Relaxed structures: Fm-3m Ag(100) on C2/m Sc2Si2O7(110)

12 cells of Ag(100) on 4 of Sc2Si2O7(110), with [051] along [1-14]; the film is strained by +2.9% and −3.4% in the plane and +0.8% along its normal. The learned potential PET-MAD placed the film on the substrate, for up to three pairs of terminations. DFT then relaxed up to 6 Å on each side of the interface, with the rest of the substrate held and the rest of the film rigid, and the same atoms of each slab alone.

The interface (Ag72O112Sc32Si32), relaxed in r2SCAN+rVV10:
248
Lattice="8.6455 5.3045 0 -1.4331 10.609 0 0 0 46.08" pbc="T T F"
O 3.568 7.899 7.098
O 8.249 7.899 7.098
O 2.851 13.203 7.098
O 7.532 13.203 7.098
O 1.91 5.593 7.334
O 6.591 5.593 7.334
O 1.194 10.897 7.334
O 5.875 10.897 7.334
Sc 1.027 3.838 7.77
Sc 5.708 3.838 7.77
Sc 0.31 9.142 7.77
Sc 4.991 9.142 7.77
Si 2.668 6.873 7.98
Si 7.349 6.873 7.98
Si 1.951 12.177 7.98
Si 6.632 12.177 7.98
O 2.278 2.558 8.747
O 1.561 7.863 8.747
O 6.242 7.863 8.747
O 5.526 13.167 8.747
O 3.634 6.317 9.181
O 8.315 6.317 9.181
O 2.917 11.621 9.181
O 7.598 11.621 9.181
O 0.387 4.141 9.634
O 5.068 4.141 9.634
O -0.33 9.445 9.634
O 4.351 9.445 9.634
Si -0.503 5.325 10.325
Si 4.178 5.325 10.325
Si -1.219 10.63 10.325
Si 3.462 10.63 10.325
Sc 1.796 2.886 10.764
Sc 1.08 8.191 10.764
Sc 5.761 8.191 10.764
Sc 5.044 13.495 10.764
O 2.916 4.656 11.107
O 2.199 9.961 11.107
O 6.88 9.961 11.107
O 6.164 15.265 11.107
O 1.131 0.978 11.276
O 0.415 6.282 11.276
O 5.096 6.282 11.276
O 4.379 11.587 11.276
O 3.193 2.13 12.257
O 0.66 3.803 12.258
O 5.341 3.803 12.258
O 2.477 7.435 12.257
O 7.158 7.435 12.257
O -0.057 9.108 12.258
O 4.624 9.108 12.258
O 6.441 12.739 12.257
Sc 1.815 5.504 12.688
Sc 6.496 5.504 12.688
Sc 1.098 10.809 12.688
Sc 5.779 10.809 12.688
Si 4.122 3.158 13.121
Si 3.406 8.462 13.121
Si 8.087 8.462 13.121
Si 7.37 13.767 13.121
O 3.193 4.277 13.862
O 2.477 9.582 13.862
O 7.158 9.582 13.862
O 6.441 14.886 13.862
O 0.191 2.305 14.262
O -0.526 7.609 14.262
O 4.155 7.609 14.262
O 3.439 12.914 14.262
O 1.153 5.636 14.662
O 5.834 5.636 14.662
O 0.436 10.941 14.662
O 5.117 10.941 14.662
Si 0.941 1.452 15.403
Si 0.224 6.756 15.403
Si 4.905 6.756 15.403
Si 4.189 12.061 15.403
Sc 2.531 4.41 15.836
Sc 1.815 9.714 15.836
Sc 6.496 9.714 15.836
Sc 5.779 15.019 15.836
O 1.869 2.479 16.268
O 3.687 6.11 16.267
O 8.368 6.11 16.267
O 1.153 7.783 16.268
O 5.834 7.783 16.268
O 2.97 11.415 16.267
O 7.651 11.415 16.267
O 5.117 13.088 16.268
O 3.91 3.63 17.345
O 1.376 5.303 17.346
O 6.057 5.303 17.346
O 3.193 8.935 17.345
O 7.874 8.935 17.345
O 0.66 10.608 17.346
O 5.341 10.608 17.346
O 7.158 14.239 17.345
Sc 2.531 7.004 17.776
Sc 7.212 7.004 17.776
Sc 1.815 12.309 17.776
Sc 6.496 12.308 17.776
Si 0.158 4.657 18.209
Si 4.839 4.658 18.209
Si -0.559 9.962 18.209
Si 4.122 9.962 18.209
O -0.055 0.473 18.95
O -0.771 5.777 18.95
O 3.91 5.777 18.95
O 3.193 11.082 18.95
O 0.907 3.804 19.35
O 5.588 3.805 19.35
O 0.191 9.109 19.35
O 4.872 9.109 19.35
O 2.586 1.832 19.75
O 1.87 7.136 19.75
O 6.551 7.136 19.75
O 5.834 12.441 19.75
Si 1.657 2.951 20.491
Si 0.941 8.256 20.491
Si 5.622 8.256 20.491
Si 4.905 13.56 20.491
Sc 3.248 5.91 20.924
Sc 7.929 5.91 20.924
Sc 2.531 11.214 20.924
Sc 7.212 11.214 20.924
O 0.444 2.304 21.35
O 2.592 3.963 21.365
O -0.273 7.611 21.357
O 4.409 7.613 21.359
O 1.877 9.267 21.363
O 6.558 9.268 21.361
O 3.693 12.915 21.356
O 5.839 14.568 21.368
O -0.038 5.138 22.321
O 4.639 5.135 22.331
O -0.764 10.441 22.302
O 3.914 10.447 22.331
O 2.143 6.767 22.505
O 6.82 6.768 22.505
O 1.429 12.072 22.502
O 6.114 12.059 22.516
Sc 7.968 8.521 22.83
Sc 4.006 3.213 22.854
Sc 3.284 8.52 22.859
Sc 7.255 13.822 22.852
Si 0.883 6.088 23.281
Si 5.556 6.096 23.283
Si 0.165 11.383 23.26
Si 4.839 11.398 23.286
O 0.717 1.927 24.007
O -0.004 7.235 24.029
O 4.661 7.24 24.024
O 3.972 12.569 24.022
O 0.722 10.291 24.307
O 1.456 5.035 24.362
O 6.131 5.058 24.379
O 5.373 10.333 24.378
O 7.484 8.833 24.826
O 3.531 3.531 24.872
O 2.785 8.802 24.879
O 6.756 14.119 24.866
Si 1.666 9.823 25.548
Si 2.4 4.508 25.573
Si 7.092 4.525 25.572
Si 6.356 9.801 25.554
Sc 0.04 2.265 25.882
Sc -0.673 7.557 25.926
Sc 4.002 7.552 25.937
Sc 3.306 12.873 25.934
O 7.845 5.788 26.24
O 2.384 11.122 26.17
O 7.08 11.068 26.24
O 3.105 5.775 26.282
O 1.485 3.52 26.471
O 5.496 8.782 26.474
O 0.737 8.899 26.498
O 4.75 14.185 26.519
Ag 4.617 4.798 28.717
Ag 8.308 6.134 28.742
Ag 2.098 6.175 28.739
Ag 5.803 7.477 28.747
Ag 3.417 2.163 28.794
Ag 0.861 3.472 28.784
Ag 3.283 8.774 28.819
Ag 0.754 10.109 28.752
Ag 7.029 10.177 28.754
Ag 4.447 11.421 28.808
Ag 5.735 14.01 28.757
Ag -0.409 7.454 28.903
Ag 1.525 1.474 30.771
Ag 2.755 4.151 30.778
Ag 0.259 5.459 30.798
Ag 6.46 5.465 30.762
Ag 3.969 6.785 30.775
Ag 1.45 8.126 30.846
Ag 7.663 8.132 30.759
Ag -1.11 9.459 30.791
Ag 5.166 9.463 30.802
Ag 2.602 10.763 30.811
Ag 6.333 12.089 30.824
Ag 3.831 13.442 30.794
Ag 3.393 2.157 32.824
Ag 0.887 3.47 32.82
Ag 4.611 4.809 32.83
Ag 2.099 6.128 32.832
Ag 8.316 6.14 32.828
Ag -0.434 7.452 32.836
Ag 5.819 7.458 32.819
Ag 3.307 8.783 32.842
Ag 0.755 10.113 32.835
Ag 7.021 10.107 32.831
Ag 4.479 11.442 32.837
Ag 5.69 14.095 32.828
Ag 1.544 1.491 34.874
Ag 2.746 4.143 34.874
Ag 0.227 5.469 34.874
Ag 6.468 5.469 34.874
Ag 3.948 6.795 34.874
Ag 1.429 8.121 34.874
Ag 7.67 8.121 34.874
Ag -1.091 9.447 34.874
Ag 5.15 9.447 34.874
Ag 2.631 10.774 34.874
Ag 6.352 12.1 34.874
Ag 3.833 13.426 34.874
Ag 3.403 2.152 36.938
Ag 0.883 3.478 36.938
Ag 4.605 4.804 36.938
Ag 2.086 6.13 36.938
Ag 8.327 6.13 36.938
Ag -0.434 7.456 36.938
Ag 5.807 7.456 36.938
Ag 3.288 8.782 36.938
Ag 0.768 10.108 36.938
Ag 7.009 10.108 36.938
Ag 4.49 11.434 36.938
Ag 5.692 14.087 36.938
Ag 1.541 1.49 38.961
Ag 2.743 4.143 38.961
Ag 0.224 5.469 38.961
Ag 6.465 5.469 38.961
Ag 3.945 6.795 38.961
Ag 1.426 8.121 38.961
Ag 7.667 8.121 38.961
Ag -1.094 9.447 38.961
Ag 5.147 9.447 38.961
Ag 2.628 10.773 38.961
Ag 6.349 12.099 38.961
Ag 3.83 13.425 38.961

The strained slab of Fm-3m Ag(100) alone (Ag72), relaxed in r2SCAN+rVV10:
72
Lattice="8.6455 5.3045 0 -1.4331 10.609 0 0 0 24" pbc="T T F"
Ag 3.405 2.155 6.884
Ag 0.885 3.481 6.884
Ag 4.607 4.807 6.884
Ag 2.087 6.133 6.884
Ag 8.328 6.133 6.884
Ag -0.433 7.46 6.884
Ag 5.809 7.46 6.884
Ag 3.289 8.786 6.884
Ag 0.769 10.112 6.884
Ag 7.011 10.112 6.884
Ag 4.491 11.438 6.884
Ag 5.693 14.09 6.884
Ag 1.545 1.491 8.907
Ag 2.747 4.143 8.907
Ag 0.227 5.469 8.907
Ag 6.469 5.469 8.907
Ag 3.949 6.795 8.907
Ag 1.429 8.121 8.907
Ag 7.671 8.121 8.907
Ag -1.09 9.447 8.907
Ag 5.151 9.447 8.907
Ag 2.631 10.774 8.907
Ag 6.353 12.1 8.907
Ag 3.833 13.426 8.907
Ag 3.406 2.154 10.97
Ag 0.887 3.48 10.97
Ag 4.609 4.806 10.97
Ag 2.089 6.132 10.97
Ag 8.33 6.132 10.97
Ag -0.431 7.458 10.97
Ag 5.811 7.458 10.97
Ag 3.291 8.784 10.97
Ag 0.771 10.111 10.97
Ag 7.013 10.111 10.97
Ag 4.493 11.437 10.97
Ag 5.695 14.089 10.97
Ag 1.546 1.491 13.03
Ag 2.748 4.144 13.03
Ag 0.229 5.47 13.03
Ag 6.47 5.47 13.03
Ag 3.95 6.796 13.03
Ag 1.431 8.122 13.03
Ag 7.672 8.122 13.03
Ag -1.089 9.448 13.03
Ag 5.152 9.448 13.03
Ag 2.633 10.774 13.03
Ag 6.354 12.1 13.03
Ag 3.835 13.426 13.03
Ag 3.405 2.152 15.093
Ag 0.886 3.478 15.093
Ag 4.607 4.804 15.093
Ag 2.088 6.13 15.093
Ag 8.329 6.13 15.093
Ag -0.432 7.457 15.093
Ag 5.809 7.457 15.093
Ag 3.29 8.783 15.093
Ag 0.77 10.109 15.093
Ag 7.011 10.109 15.093
Ag 4.492 11.435 15.093
Ag 5.694 14.087 15.093
Ag 1.543 1.491 17.116
Ag 2.745 4.143 17.116
Ag 0.226 5.469 17.116
Ag 6.467 5.469 17.116
Ag 3.947 6.795 17.116
Ag 1.428 8.122 17.116
Ag 7.669 8.122 17.116
Ag -1.092 9.448 17.116
Ag 5.149 9.448 17.116
Ag 2.63 10.774 17.116
Ag 6.351 12.1 17.116
Ag 3.832 13.426 17.116
